Relaxed structures from a DFT study of an O vacancy near the interface of amorphous Al2O3 on amorphous InGa3Zn2O8

They can include metastable forms and reference structures, such as a clean host or a free molecule. Learned potentials proposed many of the starting structures, and made any amorphous part.

A reaction's end (Al52Ga30HIn10O157Zn20, charge +1), relaxed in HSE06:
270
Lattice="11 0 0 0 11 0 0 0 25.3497" pbc="T T T"
Ga 8.356 3.941 0.215
O 7.856 9.378 0.213
O 0.273 9.922 0.281
In 2.519 3.918 0.399
O 5.59 7.207 0.647
Zn 7.512 0.314 0.69
Zn 3.579 0.703 0.691
Ga 5.533 5.254 0.937
Ga 9.577 9.108 0.912
Ga 3.457 7.357 0.965
O 3.68 5.485 1.106
O 8.944 5.507 1.105
O 5.79 3.207 1.197
In 10.977 6.216 1.219
O 1.525 7.737 1.161
O 8.98 2.877 1.593
O 0.342 1.022 1.744
O 2.971 2.333 1.672
Zn 10.926 2.907 1.662
O 3.283 10.132 1.745
Zn 1.441 9.704 1.887
O 8.975 10.562 2.131
O 6.268 0.375 2.192
O 0.738 4.515 2.325
O 9.87 7.818 2.305
Ga 6.036 2.119 2.616
Zn 8.297 6.438 2.725
O 3.946 7.832 2.738
O 5.989 5.542 2.765
Ga 10.282 0.407 3.126
O 7.242 8.026 3.062
Zn 8.666 3.698 3.262
Ga 5.618 7.311 3.326
Ga 2.818 2.051 3.453
Ga 3.863 9.912 3.451
In 7.287 10.027 3.452
O 0.37 9.866 3.586
O 7.272 2.473 3.937
O 4.646 2.577 3.855
Zn 4.771 4.612 3.892
O 0.946 6.775 3.867
Ga 10.698 8.112 3.939
O 2.878 0.391 4.132
Ga 1.253 4.868 4.054
O 9.996 1.851 4.281
O 8.684 5.273 4.271
Zn 2.799 7.171 4.264
O 5.429 9.779 4.387
O 1.747 2.998 4.559
O 3.098 5.248 4.651
O 8.598 10.698 4.946
O 2.975 8.939 4.995
O 5.168 7.234 5.15
Zn 1.614 10.352 5.098
Ga 8.299 1.545 5.204
Ga 5.463 2.49 5.56
O 5.89 4.295 5.612
O 9.999 8.05 5.602
Zn 10.699 2.96 5.822
O 0.505 4.753 5.787
Ga 4.625 8.865 5.952
O 6.64 1.212 6.132
In 7.796 5.018 6.16
Zn 4.798 5.894 6.427
O 8.745 2.903 6.479
In 2.439 3.918 6.48
Zn 10.732 6.384 6.557
O 4.026 2.469 6.73
In 9.067 9.568 6.677
O 0.651 10.322 6.71
O 4.529 10.459 6.978
O 7.051 9.186 7.223
O 0.968 2.565 7.41
O 9.151 5.793 7.435
Ga 6.3 10.848 7.36
O 1.292 7.108 7.471
Zn 1.495 0.695 7.717
O 3.6 5.122 7.733
O 6.299 6.006 7.677
O 4.208 8.054 7.751
Ga 0.88 8.809 7.809
O 8.797 0.274 8.038
Ga 4.4 1.923 8.437
In 8.01 2.243 8.434
O 10.108 8.907 8.443
Ga 3.841 9.797 8.637
O 6.09 1.175 8.699
Zn 2.829 6.718 8.679
In 6.136 7.842 8.772
O 3.109 0.724 8.875
Ga 5.434 4.839 8.958
O 2.067 9.431 9.033
O 7.112 3.992 9.125
Ga 0.362 2.773 9.171
Zn 8.738 5.163 9.18
O 0.256 0.885 9.51
O 9.645 3.267 9.484
O 4.457 3.31 9.629
O 5.412 9.698 9.665
Ga 9.599 10.974 9.718
O 1.586 3.913 9.944
Ga 9.489 7.94 9.863
O 4.878 6.314 9.985
O 7.761 7.39 9.953
Zn 1.846 0.058 10.371
O 10.004 6.258 10.366
Zn 6.272 0.256 10.543
O 8.229 1.043 10.522
O 2.05 6.85 10.608
Ga 3.113 3.334 10.885
O 9.794 9.509 10.934
In 0.646 5.367 11.188
O 2.789 9.877 11.535
O 2.517 1.744 11.603
In 9.045 2.692 11.57
Zn 7.861 6.406 11.7
Ga 4.505 6.343 11.786
Ga 2.205 8.206 11.831
O 5.404 1.02 12.111
O 10.871 3.492 12.093
O 8.184 4.527 12.143
O 3.699 4.632 12.077
Zn 3.67 0.309 12.518
O 6.114 6.914 12.471
Ga 0.761 1.52 12.564
Ga 9.874 9.12 12.762
O 3.518 7.459 12.941
O 8.506 7.909 12.961
O 0.634 8.314 12.982
H 1.728 10.203 13.189
O 0.604 5.591 13.273
Ga 6.373 1.716 13.475
O 8.255 1.771 13.489
Ga 6.757 8.26 13.601
O 2.002 10.938 13.749
O 6.202 3.543 13.752
Zn 4.327 4.097 13.779
Al 7.854 4.27 13.84
Al 0.127 4.002 13.886
O 6.578 10.048 13.896
O 1.218 2.598 13.992
Al 0.707 7.014 14.243
O 9.777 10.111 14.337
O 9.47 3.953 14.614
Ga 9.352 0.911 14.785
O 7.513 5.708 14.826
Al 3.767 7.483 14.779
O 4.266 5.706 14.989
O 5.584 1.36 15.182
O 2.12 6.77 15.214
O 5.809 7.647 15.162
O 3.445 9.207 15.21
O 10.328 7.277 15.283
O 3.351 3.418 15.434
Al 6.442 10.81 15.445
Al 2.14 10.402 15.464
O 0.858 4.266 15.731
Al 5.89 5.858 15.707
Al 1.482 2.49 15.759
Al 2.568 5.098 15.803
Al 8.775 6.528 15.831
Al 9.988 9.007 15.786
O 10.516 1.882 15.938
O 8.06 0.302 16.042
O 2.367 1.013 16.073
O 8.348 8.286 16.138
O 0.633 9.656 16.126
Al 4.829 2.709 16.198
Al 9.79 3.527 16.415
O 5.845 4.173 16.519
O 5.753 9.772 16.645
Al 6.687 8.246 16.827
O 9.039 5.154 16.944
Al 4.124 9.226 16.901
O 8.113 2.837 17.002
O 4.147 7.52 17.116
O 6.83 6.406 17.206
Al 7.37 4.406 17.406
O 2.843 10.178 17.503
Al 8.008 1.189 17.596
O 2.617 5.245 17.56
O 4.383 1.967 17.693
O 1.602 2.594 17.758
Al 2.741 1.05 17.925
Al 1.112 9.585 17.883
O 10.389 3.473 18.2
Al 2.908 6.887 18.169
O 1.492 7.914 18.257
O 10.332 9.108 18.337
O 6.592 0.586 18.415
Al 1.287 4.32 18.389
O 9.462 0.832 18.52
Al 0.012 1.815 18.545
O 0.994 0.24 18.6
O 0.221 5.714 18.627
O 6.97 8.52 18.559
Al 9.568 5.041 18.992
Al 7.355 6.814 19.002
Al 10.841 7.424 19.026
O 7.591 4.765 19.118
O 9.096 6.828 19.113
Al 5.205 1.514 19.237
Al 9.562 10.291 19.424
O 4.707 9.339 19.528
Al 6.44 9.976 19.564
O 3.454 0.897 19.652
O 3.539 6.743 19.787
O 1.992 4.247 20.097
O 6.038 6.419 20.121
O 6.047 2.866 20.161
O 0.571 1.93 20.254
O 8.073 10.212 20.28
Al 1.081 0.185 20.503
Al 6.214 4.664 20.55
Al 4.947 7.821 20.553
O 2.149 9.74 20.585
O 5.719 0.418 20.673
O 9.883 4.684 20.712
O 0.27 7.466 20.738
Al 3.845 10.436 20.683
O 10.535 10.385 20.841
Al 3.038 5.482 20.878
Al 1.411 3.032 21.27
O 6.338 8.755 21.341
O 4.464 4.571 21.407
Al 6.657 1.758 21.505
Al 0.153 5.801 21.594
Al 1.798 8.16 21.552
O 3.69 8.252 21.837
Al 7.713 9.628 21.908
O 8.328 2.351 21.961
O 7.264 4.871 22.038
O 1.916 6.267 21.974
Al 8.93 4.186 22.141
O 1.102 0.444 22.294
O 2.785 2.443 22.263
O 0.547 4.009 22.413
O 3.97 10.921 22.5
Al 10.717 10.219 22.627
Al 4.231 3.364 22.672
O 9.18 9.072 22.731
O 7.188 0.146 22.843
O 9.879 6.01 22.819
O 5.703 2.415 22.863
O 0.905 8.862 23.047
Al 2.569 0.833 23.068
O 5.093 6.445 23.331
Al 6.644 5.784 23.429
Al 4.285 7.949 23.447
Al 8.553 1.44 23.485
Al 9.338 7.481 23.545
Al 5.451 10.854 23.506
O 10.027 0.51 23.893
O 9.317 3.705 23.924
O 7.649 7.142 23.985
O 5.51 9.161 24.038
Al 0.079 3.99 24.071
O 4.115 3.491 24.424
O 2.977 8.066 24.618
O 2.148 0.572 24.717
Al 5.757 2.59 24.782
O 6.691 4.617 24.82
Al 1.137 8.423 24.783
O 5.169 0.86 24.921
O 7.569 1.931 24.878
O 0.962 5.176 25.004
O 10.344 7.734 24.983
Al 6.654 8.215 25.023
O 0.57 2.623 25.075
Al 0.442 0.781 25.238
